Relaxed structures from a DFT study of the 180° domain wall on (100) in tetragonal Pb0.667Sr0.333TiO3

They can include metastable forms and reference structures, such as a clean host or a free molecule. Learned potentials proposed many of the starting structures, and made any amorphous part.

The alloy with the wall at one place (O108Pb24Sr12Ti36), relaxed in r2SCAN+rVV10:
180
Lattice="8.0631 0 0 0 7.7935 0 0 0 35.0611" pbc="T T T"
Sr 3.994 0.019 0.01
O 1.984 1.922 0.005
O 6.016 2.047 0.004
Pb 3.993 3.919 0.025
Sr 8.051 3.916 0.024
O 6.015 5.781 0.004
O 1.985 5.906 0.005
O 6.053 0.018 1.893
O 0.04 1.975 1.926
O 4.075 2.005 1.929
Ti 5.909 1.962 1.935
O 2.054 3.915 1.896
O 4.075 5.825 1.929
O 0.04 5.854 1.926
Ti 5.91 5.871 1.936
O 2.105 0.018 1.954
Ti 1.877 1.98 1.96
O 6.101 3.915 2.023
Ti 1.877 5.853 1.96
Pb 3.723 0.019 3.903
Pb 7.762 0.02 3.898
O 2.119 1.982 3.897
O 6.111 1.956 3.898
Sr 3.896 3.915 3.897
Pb 7.778 3.916 3.899
O 2.119 5.847 3.897
O 6.111 5.872 3.898
O 2.105 0.018 5.843
Ti 1.86 1.972 5.835
O 6.121 3.915 5.792
Ti 1.86 5.859 5.834
O 6.084 0.018 5.888
O 0.051 1.914 5.857
O 4.084 1.976 5.858
Ti 5.889 1.953 5.866
O 2.101 3.915 5.875
O 0.051 5.915 5.857
O 4.084 5.853 5.859
Ti 5.889 5.878 5.866
Sr 3.899 0.018 7.793
Sr 7.941 0.019 7.779
O 2.076 1.915 7.793
O 6.119 1.971 7.787
Pb 3.728 3.916 7.795
Pb 7.737 3.916 7.807
O 2.077 5.915 7.793
O 6.119 5.859 7.787
O 6.089 0.018 9.689
O 0.051 1.881 9.722
O 4.082 1.938 9.711
Ti 1.852 1.957 9.714
O 2.09 3.915 9.73
O 6.17 3.915 9.737
O 0.051 5.948 9.722
Ti 1.852 5.873 9.714
O 4.082 5.892 9.711
O 2.069 0.018 9.761
Ti 5.889 1.941 9.753
Ti 5.889 5.89 9.753
Pb 3.752 0.018 11.688
Sr 7.913 0.018 11.679
O 2.083 1.94 11.687
O 6.149 1.965 11.682
Pb 3.717 3.915 11.69
Pb 7.723 3.915 11.69
O 2.083 5.889 11.687
O 6.149 5.864 11.682
O 2.088 0.018 13.622
O 6.105 0.018 13.643
O 0.053 1.869 13.635
Ti 5.888 1.934 13.638
Ti 1.843 1.968 13.639
O 4.084 1.989 13.638
O 2.07 3.915 13.641
O 6.196 3.915 13.629
O 4.084 5.84 13.638
Ti 1.843 5.862 13.639
Ti 5.888 5.895 13.638
O 0.053 5.961 13.635
Pb 3.747 0.019 15.591
Sr 7.916 0.018 15.608
O 2.071 1.92 15.58
O 6.152 1.98 15.588
Pb 3.723 3.916 15.581
Pb 7.729 3.915 15.582
O 6.152 5.849 15.588
O 2.071 5.91 15.58
O 2.093 0.018 17.52
Ti 5.893 1.953 17.522
O 2.08 3.915 17.519
Ti 5.893 5.88 17.522
O 6.065 0.018 17.56
O 0.044 1.911 17.562
Ti 1.874 1.97 17.568
O 4.071 1.98 17.556
O 6.127 3.914 17.566
O 0.044 5.917 17.562
Ti 1.875 5.862 17.568
O 4.071 5.85 17.556
Sr 4.008 0.019 19.484
Pb 7.974 0.023 19.5
O 2.059 1.965 19.473
O 5.984 1.975 19.481
Sr 4.004 3.916 19.471
Pb 7.929 3.921 19.467
O 2.059 5.862 19.473
O 5.984 5.852 19.481
O 1.952 0.018 21.418
O 5.901 0.018 21.392
Ti 2.116 1.97 21.413
O 3.944 2 21.415
Ti 6.124 1.98 21.426
O 7.97 1.966 21.385
O 1.966 3.914 21.439
O 5.927 3.915 21.409
O 3.944 5.83 21.414
Ti 2.116 5.864 21.413
Ti 6.124 5.854 21.427
O 7.97 5.861 21.385
Pb 0.267 0.021 23.374
Pb 4.284 0.021 23.376
O 5.905 1.948 23.375
O 1.893 2.002 23.371
Pb 0.25 3.917 23.368
Sr 4.115 3.916 23.372
O 1.894 5.826 23.371
O 5.906 5.88 23.375
O 1.907 0.018 25.298
O 7.959 1.903 25.336
O 3.927 2.025 25.303
Ti 6.162 1.984 25.297
O 1.86 3.915 25.296
O 5.937 3.914 25.325
O 3.927 5.804 25.304
Ti 6.162 5.849 25.297
O 7.959 5.926 25.337
O 5.888 0.018 25.366
Ti 2.128 1.953 25.354
Ti 2.128 5.878 25.354
Sr 0.103 0.019 27.278
Pb 4.268 0.02 27.275
O 1.874 1.968 27.27
O 5.923 1.953 27.275
Pb 0.268 3.917 27.283
Pb 4.289 3.917 27.268
O 1.873 5.861 27.27
O 5.923 5.875 27.275
O 1.863 0.018 29.235
O 5.943 0.018 29.175
Ti 2.128 1.97 29.232
O 3.933 1.968 29.235
Ti 6.163 1.965 29.224
O 7.959 1.964 29.217
O 1.859 3.915 29.213
Ti 2.128 5.863 29.232
O 3.933 5.86 29.234
Ti 6.163 5.867 29.224
O 7.959 5.865 29.217
O 5.951 3.915 29.272
Pb 0.276 0.02 31.169
Pb 4.285 0.02 31.187
O 1.863 1.975 31.176
O 5.941 1.954 31.17
Sr 0.096 3.916 31.177
Pb 4.263 3.917 31.18
O 1.864 5.854 31.175
O 5.941 5.874 31.17
O 5.969 3.915 33.039
O 1.881 0.018 33.127
O 3.943 1.935 33.144
Ti 2.112 1.988 33.114
Ti 6.149 1.964 33.148
O 7.973 2.029 33.147
Ti 2.112 5.844 33.113
O 7.973 5.8 33.147
O 3.943 5.894 33.145
Ti 6.15 5.868 33.148
O 5.944 0.018 33.174
O 1.917 3.915 33.164
Pb 0.103 0.021 35.037

The alloy with the wall at one place (O108Pb24Sr12Ti36), relaxed in r2SCAN+rVV10:
180
Lattice="8.0631 0 0 0 7.7935 0 0.0001 0.0002 35.0609" pbc="T T T"
Pb 0.037 0.025 0.018
Sr 4.002 0.019 0.003
O 2.027 1.974 0.002
O 2.026 5.852 0.001
O 2.109 0.017 1.914
O 6.06 0.018 1.937
O 0.04 1.967 1.906
Ti 1.887 1.981 1.945
O 4.067 1.999 1.935
Ti 5.895 1.969 1.933
O 2.084 3.914 1.93
O 4.066 5.83 1.935
O 0.04 5.861 1.907
Ti 1.887 5.854 1.946
Ti 5.895 5.864 1.933
O 6.044 3.914 1.961
Pb 3.728 0.02 3.894
Pb 7.744 0.021 3.893
O 2.106 1.948 3.895
O 6.117 2.001 3.891
Sr 3.896 3.916 3.891
Pb 7.761 3.917 3.886
O 6.117 5.827 3.891
O 2.106 5.879 3.895
O 6.104 0.018 5.819
Ti 1.849 1.984 5.816
O 4.084 2.024 5.824
O 2.075 3.914 5.846
O 6.151 3.915 5.816
Ti 1.849 5.849 5.816
O 4.084 5.804 5.825
O 2.123 0.018 5.887
O 0.052 1.903 5.857
Ti 5.883 1.953 5.873
O 0.052 5.925 5.857
Ti 5.883 5.879 5.873
Pb 3.743 0.021 7.793
Sr 7.909 0.019 7.797
O 2.088 1.953 7.796
O 6.138 1.968 7.79
Pb 3.723 3.918 7.787
Pb 7.744 3.917 7.802
O 2.088 5.875 7.796
O 6.139 5.861 7.79
O 2.07 0.018 9.696
O 0.052 1.963 9.738
Ti 1.849 1.966 9.743
O 6.153 3.914 9.733
O 0.052 5.866 9.738
Ti 1.849 5.868 9.743
O 6.148 0.018 9.755
O 4.079 1.968 9.756
Ti 5.884 1.971 9.751
O 2.06 3.914 9.794
O 4.079 5.859 9.755
Ti 5.884 5.864 9.752
Pb 3.727 0.024 11.705
Pb 7.736 0.022 11.688
O 2.072 1.952 11.69
O 6.149 1.974 11.696
Pb 3.749 3.921 11.699
Sr 7.916 3.917 11.696
O 2.072 5.873 11.69
O 6.147 5.853 11.696
O 6.131 0.017 13.647
Ti 5.899 1.991 13.633
O 2.042 3.914 13.56
Ti 5.901 5.847 13.633
O 2.07 0.017 13.695
O 4.069 1.935 13.665
O 0.04 2.027 13.667
Ti 1.864 1.968 13.667
O 6.096 3.914 13.684
O 0.039 5.801 13.666
Ti 1.862 5.872 13.667
O 4.07 5.892 13.667
Sr 4.018 0.022 15.591
Pb 7.909 0.027 15.556
O 6.031 1.92 15.586
O 1.996 2.046 15.586
Pb 4.018 3.926 15.604
Sr 8.025 3.919 15.605
O 1.998 5.778 15.585
O 6.028 5.904 15.586
O 1.958 0.017 17.475
O 5.909 0.017 17.536
Ti 2.104 1.964 17.516
O 3.938 2.002 17.511
Ti 6.135 1.983 17.54
O 7.973 1.976 17.508
O 5.958 3.914 17.477
O 3.938 5.826 17.509
Ti 2.102 5.873 17.516
Ti 6.136 5.855 17.54
O 7.973 5.852 17.508
O 1.913 3.914 17.606
Pb 0.25 0.022 19.478
Pb 4.29 0.02 19.482
O 1.901 1.955 19.48
O 5.893 1.983 19.478
Pb 0.234 3.917 19.479
Sr 4.117 3.917 19.477
O 5.893 5.846 19.478
O 1.902 5.872 19.48
O 5.907 0.019 21.424
O 7.961 1.914 21.438
Ti 2.123 1.953 21.447
O 3.928 1.977 21.44
Ti 6.152 1.971 21.415
O 1.891 3.915 21.373
Ti 2.123 5.879 21.446
O 3.928 5.853 21.441
Ti 6.152 5.859 21.414
O 7.961 5.915 21.437
O 1.929 0.018 21.47
O 5.911 3.915 21.457
Sr 0.071 0.018 23.36
Sr 4.113 0.019 23.374
O 5.936 1.914 23.374
O 1.893 1.971 23.368
Pb 0.275 3.915 23.387
Pb 4.284 3.916 23.374
O 1.892 5.858 23.368
O 5.936 5.916 23.374
O 1.923 0.018 25.27
O 5.942 0.018 25.343
Ti 2.123 1.941 25.333
O 3.93 1.938 25.292
O 7.96 1.881 25.304
Ti 6.16 1.957 25.295
O 1.841 3.915 25.319
O 5.922 3.915 25.311
Ti 2.123 5.89 25.333
O 3.93 5.892 25.292
Ti 6.16 5.873 25.294
O 7.96 5.949 25.304
Sr 0.099 0.019 27.259
Pb 4.26 0.019 27.268
O 5.928 1.942 27.268
O 1.863 1.965 27.263
Pb 0.288 3.915 27.27
Pb 4.295 3.916 27.269
O 1.863 5.865 27.263
O 5.928 5.888 27.268
O 1.906 0.018 29.225
O 5.923 0.018 29.202
Ti 2.123 1.935 29.218
O 7.958 1.869 29.216
O 3.927 1.99 29.22
Ti 6.168 1.968 29.219
O 1.815 3.915 29.21
O 5.941 3.915 29.223
O 3.927 5.84 29.219
Ti 2.123 5.896 29.218
Ti 6.168 5.863 29.219
O 7.958 5.961 29.216
Sr 0.095 0.019 31.189
Pb 4.264 0.02 31.171
O 5.94 1.918 31.161
O 1.859 1.981 31.169
Pb 0.282 3.916 31.161
Pb 4.288 3.917 31.16
O 1.859 5.849 31.169
O 5.94 5.911 31.161
O 1.945 0.018 33.142
O 5.918 0.018 33.102
O 7.966 1.911 33.144
Ti 2.118 1.954 33.102
O 3.94 1.98 33.137
Ti 6.136 1.971 33.148
O 1.884 3.915 33.149
O 5.931 3.915 33.099
Ti 2.118 5.88 33.102
O 3.94 5.85 33.137
Ti 6.136 5.863 33.148
O 7.966 5.917 33.143
Pb 0.082 3.922 35.046
O 5.951 1.967 35.054
Sr 4.007 3.916 35.052
O 5.952 5.861 35.054

The alloy with the wall at one place (O108Pb24Sr12Ti36), relaxed in r2SCAN+rVV10:
180
Lattice="8.0631 0 0 0 7.7935 0 -0.0001 0.0003 35.0609" pbc="T T T"
Pb 0.036 0.039 0.012
Sr 3.995 0.018 0.005
O 2.019 1.96 0.006
O 5.943 1.954 -0.002
O 2.015 5.843 0.005
O 5.946 5.853 -0.002
O 2.103 0.009 1.921
O 6.054 0.011 1.946
O 0.033 1.958 1.914
Ti 1.88 1.987 1.946
O 4.06 1.991 1.941
Ti 5.89 1.971 1.931
O 2.079 3.907 1.931
O 4.061 5.826 1.936
O 0.033 5.85 1.914
Ti 5.889 5.866 1.932
O 6.035 3.907 1.968
Ti 1.879 5.859 1.95
Pb 3.722 0.029 3.892
Pb 7.74 0.035 3.889
O 2.101 1.943 3.898
O 6.114 1.989 3.896
Sr 3.892 3.917 3.893
Pb 7.757 3.922 3.884
O 6.111 5.817 3.898
O 2.1 5.864 3.899
O 6.102 0.01 5.827
Ti 1.847 1.992 5.82
O 4.08 2.013 5.824
O 6.148 3.906 5.821
O 4.081 5.793 5.832
Ti 1.847 5.858 5.819
O 2.117 0.009 5.882
O 0.05 1.901 5.862
Ti 5.879 1.96 5.874
O 2.07 3.907 5.856
O 0.047 5.912 5.872
Ti 5.881 5.887 5.867
Pb 3.732 0.047 7.795
Sr 7.924 0.035 7.799
O 2.08 1.919 7.799
O 6.127 1.951 7.796
Pb 7.759 3.949 7.791
Pb 3.723 3.974 7.792
O 6.133 5.838 7.795
O 2.089 5.865 7.796
O 2.046 0.001 9.706
Ti 1.875 2.013 9.746
Ti 5.905 2.013 9.736
O 0.032 5.878 9.738
Ti 5.915 5.925 9.748
O 6.096 0 9.759
O 0.036 1.916 9.757
O 4.062 1.954 9.791
O 2.013 3.897 9.757
O 6.149 3.892 9.751
O 4.07 5.812 9.772
Ti 1.86 5.9 9.767
Pb 8.016 0.145 11.68
Pb 4.004 0.169 11.703
O 1.935 1.907 11.7
O 6.073 1.94 11.693
Sr 8.02 3.957 11.687
Pb 4.041 4.084 11.698
O 1.967 5.812 11.694
O 6.035 5.778 11.697
O 5.971 0.002 13.641
O 3.943 1.896 13.623
Ti 2.093 2.036 13.638
O 1.911 3.895 13.633
Ti 2.082 5.897 13.634
O 3.935 5.873 13.642
Ti 6.149 5.915 13.639
Ti 6.126 1.996 13.655
O 7.976 2.009 13.656
O 5.96 3.895 13.658
O 7.977 5.786 13.659
O 1.911 7.79 13.687
Sr 4.125 0.03 15.577
Pb 0.211 0.05 15.583
O 1.908 1.929 15.59
O 5.925 1.974 15.586
Sr 0.083 3.931 15.592
Pb 4.259 3.959 15.582
O 5.92 5.816 15.585
O 1.91 5.859 15.594
O 1.889 0.01 17.514
O 5.907 0.009 17.529
Ti 2.124 1.982 17.518
O 3.926 1.956 17.532
Ti 6.146 1.973 17.535
O 7.958 1.999 17.496
O 5.91 3.906 17.506
O 7.959 5.815 17.506
Ti 2.119 5.855 17.511
O 3.926 5.855 17.521
Ti 6.151 5.874 17.538
O 1.916 3.906 17.574
Pb 0.265 0.021 19.476
Pb 4.291 0.019 19.478
O 1.886 1.972 19.482
O 5.896 1.961 19.481
Pb 0.224 3.919 19.482
Sr 4.132 3.915 19.478
O 1.889 5.838 19.483
O 5.895 5.849 19.481
O 5.903 0.011 21.444
Ti 2.12 1.952 21.448
O 3.924 1.974 21.437
Ti 6.151 1.965 21.415
O 1.883 3.908 21.398
O 3.924 5.843 21.441
Ti 2.12 5.871 21.445
Ti 6.15 5.859 21.414
O 7.957 5.905 21.45
O 1.924 0.012 21.453
O 7.957 1.911 21.451
O 5.908 3.908 21.452
Sr 0.069 0.013 23.36
Sr 4.108 0.013 23.374
O 1.896 1.95 23.372
O 5.926 1.918 23.379
Pb 0.27 3.912 23.383
Pb 4.282 3.912 23.37
O 1.893 5.867 23.372
O 5.927 5.898 23.38
O 1.916 0.012 25.286
O 5.939 0.012 25.339
Ti 2.118 1.935 25.334
O 3.925 1.929 25.303
O 7.956 1.877 25.304
Ti 6.156 1.952 25.294
O 1.84 3.909 25.318
O 5.915 3.909 25.325
Ti 2.118 5.885 25.333
O 3.925 5.889 25.301
Ti 6.156 5.867 25.295
O 7.956 5.941 25.305
Sr 0.094 0.013 27.26
Pb 4.254 0.014 27.265
O 5.926 1.928 27.273
O 1.855 1.964 27.268
Pb 0.283 3.91 27.268
Pb 4.289 3.91 27.266
O 1.855 5.854 27.268
O 5.926 5.89 27.273
O 1.901 0.012 29.227
O 5.917 0.013 29.216
Ti 2.117 1.93 29.218
O 7.953 1.863 29.222
O 3.921 1.985 29.224
Ti 6.163 1.963 29.22
O 1.808 3.909 29.218
O 5.936 3.909 29.224
O 3.921 5.833 29.223
Ti 2.117 5.891 29.218
Ti 6.163 5.858 29.22
O 7.953 5.956 29.223
Sr 0.088 0.015 31.189
Pb 4.259 0.017 31.167
O 5.933 1.917 31.167
O 1.854 1.973 31.174
Pb 0.274 3.914 31.159
Pb 4.283 3.914 31.157
O 1.854 5.843 31.174
O 5.931 5.899 31.166
O 1.935 0.012 33.147
O 5.914 0.011 33.104
O 7.959 1.904 33.149
Ti 2.112 1.952 33.101
O 3.933 1.973 33.142
Ti 6.129 1.971 33.149
O 5.923 3.908 33.109
O 3.933 5.847 33.144
Ti 2.113 5.879 33.103
Ti 6.128 5.862 33.149
O 7.959 5.908 33.147
O 1.878 3.908 33.155
Pb 0.079 3.94 35.039
Sr 3.999 3.915 35.054

The alloy with the wall at one place (O108Pb24Sr12Ti36), relaxed in r2SCAN+rVV10:
180
Lattice="8.0631 0 0 0 7.7935 0 -0.0001 0.0003 35.0609" pbc="T T T"
Pb 0.038 0.026 0.007
Sr 3.997 0.017 0.004
O 2.022 1.961 0.005
O 5.947 1.964 -0.003
O 2.021 5.854 0.005
O 5.948 5.852 -0.003
O 2.107 0.013 1.927
O 6.055 0.013 1.94
O 0.036 1.962 1.912
Ti 1.882 1.98 1.944
O 4.063 1.995 1.938
Ti 5.892 1.966 1.931
O 2.081 3.91 1.926
O 4.063 5.826 1.937
O 0.036 5.856 1.913
Ti 1.882 5.851 1.945
Ti 5.891 5.861 1.931
O 6.04 3.91 1.971
Pb 3.725 0.017 3.889
Pb 7.741 0.018 3.888
O 2.104 1.954 3.899
O 6.114 1.993 3.895
Sr 3.895 3.913 3.891
Pb 7.758 3.915 3.882
O 6.113 5.826 3.895
O 2.105 5.865 3.898
O 6.101 0.014 5.829
Ti 1.848 1.978 5.815
O 4.083 2.022 5.828
O 6.151 3.911 5.817
Ti 1.848 5.846 5.814
O 4.083 5.799 5.831
O 2.124 0.014 5.877
O 0.051 1.899 5.861
Ti 5.883 1.949 5.87
O 2.073 3.911 5.865
O 0.051 5.922 5.859
Ti 5.883 5.875 5.872
Pb 3.744 0.016 7.789
Sr 7.91 0.015 7.795
O 2.087 1.928 7.8
O 6.138 1.969 7.794
Pb 3.723 3.913 7.784
Pb 7.745 3.913 7.797
O 2.085 5.893 7.8
O 6.141 5.852 7.794
O 2.073 0.014 9.731
O 0.055 1.962 9.74
Ti 1.85 1.963 9.742
Ti 5.886 1.966 9.746
O 6.153 3.911 9.745
O 0.056 5.86 9.742
Ti 1.851 5.862 9.741
O 6.153 0.014 9.752
O 4.082 1.962 9.758
O 2.068 3.911 9.768
O 4.081 5.858 9.754
Ti 5.885 5.859 9.75
Pb 3.735 0.023 11.7
Pb 7.732 0.017 11.69
O 2.077 1.991 11.696
O 6.154 1.957 11.7
Pb 3.749 3.916 11.692
Sr 7.912 3.914 11.688
O 2.081 5.827 11.697
O 6.148 5.863 11.7
Ti 5.892 2.001 13.628
O 2.117 3.91 13.62
Ti 5.894 5.84 13.636
O 2.057 0.013 13.654
O 6.177 0.013 13.661
O 4.086 1.895 13.665
Ti 1.852 1.958 13.665
O 0.053 2.07 13.665
O 6.085 3.91 13.667
O 0.054 5.753 13.655
Ti 1.85 5.882 13.66
O 4.085 5.925 13.679
Sr 3.894 0.036 15.589
Pb 7.768 0.037 15.582
O 6.113 1.901 15.596
O 2.074 2.011 15.589
Pb 3.765 3.948 15.582
Sr 7.915 3.934 15.606
O 2.07 5.787 15.59
O 6.121 5.9 15.594
O 2.045 0.004 17.507
O 6.121 0.003 17.541
O 4.069 1.91 17.544
O 0.037 2.012 17.545
Ti 1.888 2.009 17.541
Ti 5.914 2.027 17.523
O 2.111 3.896 17.547
O 6.035 3.901 17.524
O 0.045 5.771 17.547
Ti 1.889 5.925 17.545
O 4.069 5.891 17.516
Ti 5.903 5.889 17.532
Pb 3.993 0.144 19.471
Pb 7.987 0.176 19.464
O 2.037 1.916 19.48
O 5.994 1.937 19.487
Sr 4.004 3.962 19.488
Pb 8.061 4.077 19.494
O 2.018 5.809 19.484
O 6.007 5.787 19.485
O 5.967 0.002 21.441
O 7.982 1.897 21.415
Ti 2.1 2.002 21.446
O 3.951 1.952 21.423
Ti 6.131 2.017 21.434
O 1.922 3.897 21.412
O 5.931 3.897 21.447
Ti 2.112 5.92 21.424
Ti 6.122 5.922 21.411
O 7.978 5.88 21.427
O 1.98 0.004 21.48
O 3.953 5.846 21.456
Sr 0.075 0.033 23.352
Sr 4.099 0.038 23.369
O 1.904 1.945 23.373
O 5.951 1.9 23.377
Pb 0.275 3.96 23.377
Pb 4.264 3.962 23.376
O 1.89 5.848 23.375
O 5.944 5.89 23.38
O 1.93 0.012 25.282
O 5.938 0.012 25.344
O 3.931 1.937 25.296
O 7.962 1.871 25.312
Ti 2.123 1.95 25.327
Ti 6.164 1.965 25.294
O 1.843 3.908 25.32
O 5.924 3.909 25.321
Ti 2.121 5.899 25.329
O 3.932 5.88 25.283
Ti 6.161 5.88 25.298
O 7.963 5.947 25.305
Sr 0.102 0.019 27.26
Pb 4.26 0.027 27.262
O 5.927 1.931 27.272
O 1.864 1.962 27.269
Pb 0.29 3.914 27.267
Pb 4.294 3.917 27.264
O 1.864 5.856 27.267
O 5.927 5.884 27.271
O 1.906 0.014 29.229
O 5.921 0.014 29.209
Ti 2.122 1.933 29.215
O 7.957 1.865 29.22
O 3.926 1.985 29.224
Ti 6.168 1.966 29.219
O 1.813 3.91 29.217
O 5.941 3.911 29.227
O 3.926 5.834 29.226
Ti 2.122 5.893 29.215
Ti 6.167 5.861 29.219
O 7.957 5.957 29.219
Sr 0.092 0.016 31.188
Pb 4.262 0.018 31.166
O 5.938 1.913 31.165
O 1.857 1.978 31.174
Pb 0.278 3.914 31.157
Pb 4.286 3.916 31.155
O 1.856 5.842 31.173
O 5.938 5.905 31.165
O 1.938 0.013 33.143
O 5.917 0.013 33.108
O 7.963 1.908 33.148
Ti 2.116 1.951 33.099
O 3.937 1.974 33.141
Ti 6.131 1.969 33.148
O 5.927 3.91 33.103
O 3.937 5.848 33.141
Ti 2.116 5.877 33.1
Ti 6.131 5.861 33.148
O 7.963 5.911 33.148
O 1.882 3.91 33.159
Pb 0.078 3.924 35.038
Sr 4.001 3.913 35.051

The alloy with the wall at one place (O108Pb24Sr12Ti36), relaxed in r2SCAN+rVV10:
180
Lattice="8.0631 0 0 0 7.7935 0 -0.0001 0.0003 35.0609" pbc="T T T"
Pb 0.045 0.028 0.017
Sr 4.008 0.02 0.005
O 2.032 1.968 0.002
O 2.032 5.856 0.002
O 2.115 0.017 1.92
O 6.064 0.017 1.933
O 0.046 1.966 1.906
Ti 1.893 1.982 1.947
O 4.072 2.001 1.935
Ti 5.901 1.969 1.934
O 2.088 3.914 1.923
O 4.072 5.828 1.935
O 0.046 5.86 1.906
Ti 1.893 5.855 1.948
Ti 5.9 5.865 1.934
O 6.052 3.914 1.966
Pb 3.733 0.02 3.897
Pb 7.75 0.021 3.894
O 2.112 1.957 3.895
O 6.123 1.997 3.891
Sr 3.902 3.916 3.892
Pb 7.767 3.917 3.887
O 6.123 5.83 3.891
O 2.111 5.87 3.895
O 6.11 0.018 5.823
Ti 1.855 1.982 5.817
O 4.09 2.023 5.823
O 6.156 3.914 5.81
Ti 1.855 5.849 5.817
O 4.09 5.805 5.824
O 2.13 0.018 5.87
O 0.058 1.903 5.856
Ti 5.889 1.953 5.873
O 2.08 3.914 5.86
O 0.058 5.926 5.857
Ti 5.889 5.878 5.873
Pb 3.749 0.019 7.793
Sr 7.916 0.019 7.797
O 2.092 1.929 7.795
O 6.144 1.972 7.79
Pb 3.728 3.917 7.792
Pb 7.751 3.916 7.804
O 2.092 5.899 7.795
O 6.144 5.855 7.79
O 2.074 0.018 9.728
O 6.158 0.017 9.747
O 0.059 1.968 9.736
Ti 1.855 1.966 9.744
Ti 5.89 1.969 9.749
O 6.157 3.914 9.741
O 0.059 5.861 9.735
Ti 1.855 5.866 9.745
O 4.086 1.966 9.753
O 2.074 3.914 9.755
O 4.086 5.862 9.752
Ti 5.89 5.865 9.75
Pb 3.738 0.022 11.708
Pb 7.737 0.021 11.695
O 2.077 2.004 11.692
O 6.157 1.959 11.696
Pb 3.751 3.918 11.699
Sr 7.915 3.916 11.689
O 2.077 5.823 11.692
O 6.156 5.868 11.696
O 2.054 0.018 13.638
Ti 5.893 1.997 13.631
O 2.12 3.914 13.626
Ti 5.893 5.836 13.63
O 6.184 0.017 13.658
O 4.087 1.891 13.657
Ti 1.852 1.955 13.667
O 0.055 2.075 13.66
O 6.085 3.914 13.66
O 0.055 5.754 13.66
Ti 1.852 5.878 13.666
O 4.087 5.937 13.658
Sr 3.881 0.019 15.59
Pb 7.771 0.02 15.586
O 6.114 1.915 15.592
O 2.085 2.01 15.585
Pb 3.747 3.917 15.597
Sr 7.911 3.916 15.605
O 2.084 5.818 15.585
O 6.114 5.913 15.592
O 2.1 0.018 17.519
O 6.126 0.018 17.542
O 0.051 2.018 17.517
O 4.083 1.958 17.526
Ti 5.888 1.982 17.519
O 2.109 3.914 17.518
O 6.085 3.915 17.54
O 0.051 5.811 17.518
Ti 1.858 5.869 17.55
O 4.083 5.871 17.523
Ti 5.888 5.85 17.519
Ti 1.858 1.965 17.551
Pb 3.731 0.025 19.483
Pb 7.734 0.025 19.49
O 2.116 1.959 19.483
O 6.109 2.01 19.481
Sr 3.885 3.917 19.489
Pb 7.793 3.919 19.495
O 6.106 5.816 19.481
O 2.116 5.865 19.483
O 6.08 0.016 21.401
Ti 1.874 1.971 21.427
O 4.072 1.994 21.448
O 2.049 3.913 21.448
O 6.079 3.914 21.432
Ti 1.875 5.869 21.422
O 2.107 0.016 21.464
O 0.038 1.924 21.452
Ti 5.906 1.975 21.455
O 4.071 5.832 21.454
O 0.038 5.902 21.454
Ti 5.906 5.869 21.452
Sr 3.998 0.025 23.371
Sr 8.051 0.024 23.36
O 1.981 1.947 23.376
O 6.012 1.875 23.376
Pb 0.106 3.93 23.415
Pb 3.973 3.928 23.378
O 1.979 5.872 23.376
O 6.014 5.947 23.376
O 1.913 0.016 25.291
Ti 2.112 1.944 25.332
O 3.941 1.938 25.291
O 7.971 1.908 25.295
Ti 6.147 1.972 25.294
O 1.879 3.913 25.295
O 5.942 3.914 25.298
Ti 2.111 5.898 25.334
O 3.942 5.889 25.286
Ti 6.145 5.868 25.296
O 7.972 5.919 25.294
O 5.965 0.017 25.368
Sr 0.093 0.021 27.257
Pb 4.271 0.026 27.267
O 5.936 1.948 27.271
O 1.866 1.972 27.266
Pb 0.288 3.917 27.277
Pb 4.294 3.919 27.278
O 1.866 5.855 27.266
O 5.936 5.878 27.271
O 1.912 0.017 29.222
O 5.927 0.018 29.196
Ti 2.127 1.936 29.218
O 7.963 1.869 29.217
O 3.932 1.992 29.217
Ti 6.173 1.97 29.222
O 1.818 3.914 29.216
O 5.948 3.915 29.228
O 3.932 5.835 29.218
Ti 2.127 5.898 29.219
Ti 6.172 5.863 29.222
O 7.963 5.961 29.216
Sr 0.1 0.02 31.189
Pb 4.269 0.022 31.174
O 5.945 1.913 31.162
O 1.865 1.979 31.17
Pb 0.287 3.917 31.165
Pb 4.291 3.919 31.165
O 1.865 5.849 31.17
O 5.944 5.914 31.162
O 1.949 0.017 33.14
O 5.923 0.017 33.106
O 7.972 1.912 33.144
Ti 2.123 1.954 33.103
O 3.945 1.978 33.138
O 5.934 3.914 33.096
Ti 2.123 5.881 33.104
O 3.945 5.851 33.137
O 7.972 5.915 33.144
Ti 6.142 1.973 33.15
O 1.892 3.914 33.151
Ti 6.142 5.864 33.151
O 5.957 1.971 35.055
Pb 0.086 3.925 35.052
Sr 4.011 3.917 35.052
O 5.957 5.855 35.055
